Relaxed surfaces of CuBrTeSe (P21/c)

Miller indices refer to the conventional cell with roughly a = 8.1 Å, b = 4.8 Å, c = 12.3 Å, beta = 116.5°. A slab's termination, or an adsorbate's site, needn't be the most stable one. Unless it was free, the lattice is the bulk crystal's, which may come from another functional.

A (001) slab (4 Br, 4 Cu, 4 Se and 4 Te atoms), relaxed in r2SCAN+rVV10:
16
Lattice="4.8401 0 0 0 8.1405 0 0 0 22.642" pbc="T T F"
Br 1.789 0.051 7.07
Te 0.041 2.869 7.443
Se 3.937 5.22 7.619
Cu 3.128 1.479 8.549
Cu 0.749 6.636 8.602
Se 1.523 2.872 9.638
Te 2.445 5.236 9.806
Br 4.242 8.097 10.104
Br 0.598 5.449 12.538
Te 2.395 0.169 12.836
Se 3.317 2.533 13.004
Cu 4.091 6.909 14.04
Cu 1.712 3.926 14.093
Se 0.903 0.185 15.023
Te 4.799 2.536 15.199
Br 3.051 5.355 15.572

A (10-3) slab (12 Br, 12 Cu, 12 Se and 12 Te atoms), relaxed in r2SCAN+rVV10:
48
Lattice="4.8401 0 0 0 21.8773 0 0 0 27.2822" pbc="T T F"
Se 0.942 0.738 7.282
Br 0.748 4.53 7.739
Cu 4.436 2.555 8.037
Te 4.824 20.454 8.245
Te 2.408 1.811 9.226
Se 1.439 8.09 9.152
Br 3.104 17.859 9.22
Br 1.687 11.893 9.659
Cu 2.805 9.881 9.904
Cu 1.745 19.787 9.884
Te 2.413 5.943 10.143
Se 3.357 21.514 10.186
Te 0.02 9.201 11.102
Se 0.962 15.492 11.076
Cu 4.133 17.179 11.32
Br 4.228 3.3 11.435
Cu 0.68 5.38 11.856
Te 0.002 13.335 12.043
Br 0.609 19.206 11.955
Se 3.852 7.056 12.101
Te 2.396 16.563 13.016
Se 1.439 1.017 13.28
Br 3.03 10.675 13.344
Cu 3.104 2.699 13.537
Cu 1.736 12.752 13.745
Br 1.81 4.775 13.938
Se 3.401 14.434 14.002
Te 2.444 20.765 14.266
Te 4.838 2.116 15.239
Se 0.988 8.394 15.181
Br 4.231 18.122 15.327
Cu 4.16 10.07 15.426
Br 0.613 12.15 15.847
Cu 0.707 20.149 15.962
Te 4.82 6.249 16.18
Se 3.878 21.835 16.206
Te 2.427 9.508 17.139
Se 1.483 15.814 17.096
Cu 2.036 5.569 17.378
Cu 3.095 17.541 17.398
Br 3.153 3.558 17.623
Se 3.401 7.361 18.13
Te 2.432 13.64 18.056
Br 1.736 19.469 18.062
Te 0.016 16.873 19.037
Cu 0.404 12.895 19.245
Br 4.092 10.92 19.543
Se 3.898 14.713 20
